Relaxed point defects in BaSr3O4 (Pm-3m)

Each is one defect in a periodic cell, named by the atoms that it adds and removes. Nearby atoms may have rearranged, and its site needn't be the most stable one. Unless it was free, the lattice is the bulk crystal's, which may come from another functional.

Sr in place of one O atom (Ba8O31Sr25, charge -1, atomic moments summing to 0.5 μB), loosely relaxed in r2SCAN:
64
Lattice="10.5434 0 0 0 10.5434 0 0 0 10.5434" pbc="T T T"
O 5.326 2.664 0.002
Sr 7.91 2.658 0
O 10.483 2.683 0.001
O 2.637 5.269 0.001
O 7.909 5.268 -0.001
Ba 10.52 5.28 -0.001
Sr 2.652 7.711 0.006
Sr 7.912 7.878 0.001
Sr 2.631 10.541 0.001
Ba 5.445 10.527 0.003
Sr 0.025 2.599 2.602
Sr 5.254 2.606 2.605
O 7.912 2.64 2.642
O 0.009 5.257 2.636
O 5.27 5.274 2.636
Sr 7.912 5.273 2.635
Sr 0.018 7.929 2.603
Sr 5.243 7.935 2.601
O 7.904 7.906 2.642
O 5.319 0.014 2.674
Sr 7.912 0.001 2.659
O 2.646 2.678 2.678
Sr 2.64 5.27 2.675
O 2.625 7.855 2.689
O 10.496 10.523 2.67
Sr 2.643 10.537 2.839
Ba 10.514 0 5.271
O 0.016 2.634 5.269
O 5.272 2.634 5.271
Sr 7.913 2.637 5.272
Sr 2.641 2.677 5.268
O 2.637 5.268 5.273
Ba 5.285 5.27 5.271
O 7.908 5.268 5.271
Ba 10.532 5.27 5.271
O 0.008 7.906 5.273
Sr 2.639 7.859 5.273
O 5.264 7.906 5.275
Sr 7.91 7.898 5.272
O 2.637 10.54 5.272
Ba 5.302 10.539 5.274
O 7.908 10.54 5.271
Sr 2.635 0.005 7.707
O 5.325 0.014 7.874
Sr 7.909 -0.001 7.882
Sr 0.027 2.601 7.942
Sr 5.253 2.608 7.94
O 7.911 2.637 7.903
O 2.646 2.687 7.852
O 0.01 5.263 7.905
Sr 2.64 5.273 7.871
O 5.271 5.281 7.905
Sr 7.911 5.27 7.906
Sr 0.016 7.93 7.939
O 2.625 7.864 7.863
Sr 5.245 7.937 7.941
O 7.903 7.903 7.902
O 10.502 10.523 7.87
Ba 10.381 0.014 10.542
Sr 2.626 2.827 10.535
Ba 5.297 5.261 10.542
O 5.339 7.857 10.542
O 10.495 7.876 10.542
O 7.913 10.54 10.542

Sr in place of one O atom (Ba8O31Sr25, charge -3, atomic moments summing to 0.4 μB), relaxed in r2SCAN:
64
Lattice="10.5434 0 0 0 10.5434 0 0 0 10.5434" pbc="T T T"
Ba 0.028 0.029 0.031
Ba 5.219 0.028 0.03
Ba 0.029 5.218 0.029
Ba 5.219 5.22 0.029
Sr 2.626 2.626 2.626
Sr 5.458 2.633 2.63
O 7.895 2.621 2.625
Sr 10.331 2.627 2.622
Sr 7.902 5.303 2.628
O 5.393 5.394 2.625
O 10.406 5.393 2.627
Sr 2.632 5.458 2.623
O 2.624 7.895 2.624
Sr 5.305 7.903 2.629
O 7.896 7.893 2.626
Sr 10.485 7.9 2.628
Sr 2.625 10.331 2.63
O 5.392 10.407 2.624
O 10.403 10.405 2.625
Sr 7.898 10.482 2.629
Ba 0.029 0.027 5.218
Ba 5.219 0.028 5.219
Ba 0.027 5.219 5.219
Ba 5.221 5.219 5.219
Sr 7.902 2.632 5.307
O 7.897 5.29 5.287
Sr 2.631 7.898 5.306
O 5.286 7.894 5.285
Sr 7.902 7.905 5.274
O 10.515 7.892 5.287
O 7.895 10.519 5.285
O 5.394 2.625 5.394
O 10.405 2.626 5.394
O 2.623 5.392 5.393
O 2.625 10.403 5.396
Sr 2.632 2.624 5.458
O 2.623 2.625 7.896
Sr 5.306 2.631 7.9
O 7.895 2.624 7.897
Sr 10.483 2.63 7.897
Sr 2.631 5.308 7.897
O 5.285 5.285 7.895
Sr 7.902 5.272 7.9
O 10.516 5.288 7.892
O 2.625 7.897 7.896
Sr 5.273 7.902 7.9
O 7.897 7.895 7.898
Sr 10.52 7.903 7.901
Sr 2.63 10.485 7.9
O 5.288 10.517 7.898
Sr 7.903 10.518 7.9
O 10.519 10.519 7.895
Sr 2.625 2.632 10.333
O 5.393 2.623 10.401
O 10.402 2.625 10.398
O 2.625 5.395 10.4
O 2.626 10.404 10.4
Sr 7.899 2.632 10.487
O 7.895 5.288 10.515
Sr 2.63 7.902 10.486
O 5.289 7.897 10.513
Sr 7.903 7.904 10.521
O 10.518 7.895 10.516
O 7.892 10.516 10.513

One O vacancy (Ba16O63Sr48, charge +2), relaxed in r2SCAN:
127
Lattice="10.5434 10.5434 0 10.5434 0 -10.5434 0 10.5434 -10.5434" pbc="T T T"
O 10.625 10.547 -18.47
O 13.182 13.131 -18.5
O 15.803 15.816 -18.455
Sr 15.83 18.457 -18.453
O 18.468 18.457 -18.458
Sr 7.924 10.543 -18.437
Sr 10.565 13.188 -18.448
Sr 15.799 13.187 -18.448
Sr 18.452 15.814 -18.442
Sr 13.181 10.544 -18.197
O 10.557 7.912 -15.818
Sr 13.18 7.885 -15.781
O 7.91 10.546 -15.816
Ba 10.518 10.545 -15.789
O 13.182 10.547 -15.795
O 10.558 13.178 -15.819
Sr 13.182 13.207 -15.782
O 15.804 13.178 -15.819
Sr 18.453 13.192 -15.815
O 13.182 15.818 -15.816
Ba 15.829 15.817 -15.815
O 18.454 15.818 -15.816
Ba 21.079 15.817 -15.815
Sr 18.452 18.443 -15.815
O 15.803 18.456 -15.814
O 10.558 5.271 -13.176
Sr 13.181 5.308 -13.205
O 7.897 7.916 -13.172
Sr 10.535 7.911 -13.178
O 13.182 7.906 -13.183
O 5.195 10.545 -13.161
Sr 7.894 10.545 -13.195
O 10.523 10.545 -13.172
Sr 13.181 10.546 -13.167
O 15.84 10.545 -13.172
O 7.896 13.174 -13.173
Sr 10.533 13.179 -13.179
O 13.181 13.185 -13.182
Sr 15.828 13.179 -13.179
O 18.467 13.174 -13.173
O 10.558 15.819 -13.176
Sr 13.181 15.784 -13.206
O 15.804 15.819 -13.177
Sr 18.453 15.818 -13.191
Sr 10.566 18.448 -13.185
Sr 15.8 18.448 -13.184
O 13.182 18.502 -13.132
O 10.628 2.619 -10.545
Sr 7.926 2.653 -10.544
Sr 13.183 2.894 -10.544
Ba 5.302 5.247 -10.544
O 7.91 5.274 -10.545
Ba 10.519 5.3 -10.544
O 13.181 5.296 -10.545
O 5.195 7.927 -10.545
Sr 7.893 7.896 -10.544
O 10.522 7.917 -10.544
Sr 13.179 7.923 -10.544
O 15.839 7.918 -10.544
Ba 5.281 10.545 -10.544
O 7.784 10.546 -10.545
Ba 10.516 10.545 -10.544
O 13.182 10.545 -10.544
Ba 15.847 10.545 -10.544
O 18.58 10.547 -10.545
Ba 21.083 10.545 -10.544
O 5.197 13.163 -10.545
Sr 7.894 13.196 -10.543
O 10.524 13.172 -10.545
Sr 13.181 13.168 -10.543
O 15.841 13.172 -10.545
O 7.91 15.818 -10.544
Ba 10.518 15.79 -10.544
O 13.182 15.796 -10.545
Sr 13.181 18.198 -10.545
Sr 7.923 18.439 -10.544
O 10.624 18.47 -10.544
O 2.639 7.957 -7.957
Sr 5.286 2.639 -7.911
O 7.924 2.63 -7.915
O 5.259 5.278 -7.912
Sr 7.909 5.272 -7.898
O 10.557 5.273 -7.911
Sr 13.18 5.305 -7.883
Sr 0.023 7.907 -7.904
Sr 5.257 7.908 -7.905
O 7.898 7.915 -7.915
Sr 10.536 7.914 -7.91
O 13.182 7.904 -7.905
O 5.194 10.547 -7.927
Sr 7.894 10.543 -7.894
O 10.522 10.547 -7.916
Sr 13.18 10.543 -7.921
O 15.839 10.547 -7.916
O 7.897 13.172 -7.914
Sr 10.534 13.182 -7.91
O 13.182 13.183 -7.904
O 10.557 15.82 -7.911
Sr 13.18 15.781 -7.884
Ba 5.302 0.002 -5.299
O 5.26 2.634 -5.271
Sr 7.91 2.649 -5.272
O 2.639 5.274 -5.273
Ba 5.285 5.273 -5.273
O 7.911 5.274 -5.273
Ba 10.536 5.274 -5.272
O 5.26 7.913 -5.275
Sr 7.909 7.9 -5.273
O 10.557 7.912 -5.271
Sr 13.18 7.885 -5.307
O 7.91 10.546 -5.273
Ba 10.519 10.545 -5.299
O 13.182 10.547 -5.294
O 10.558 13.177 -5.27
Sr 13.182 13.207 -5.306
Ba 5.302 10.545 -5.246
Sr 13.183 10.546 -2.892
Sr 7.926 10.546 -2.652
Sr 0.021 2.641 -2.641
O 2.639 2.589 -2.587
Sr 5.255 2.641 -2.641
O 5.26 5.271 -2.633
Sr 7.909 5.274 -2.647
Sr 5.286 7.911 -2.636
O 7.924 7.916 -2.63
O 10.627 10.545 -2.618
Ba 5.301 5.3 -0.001
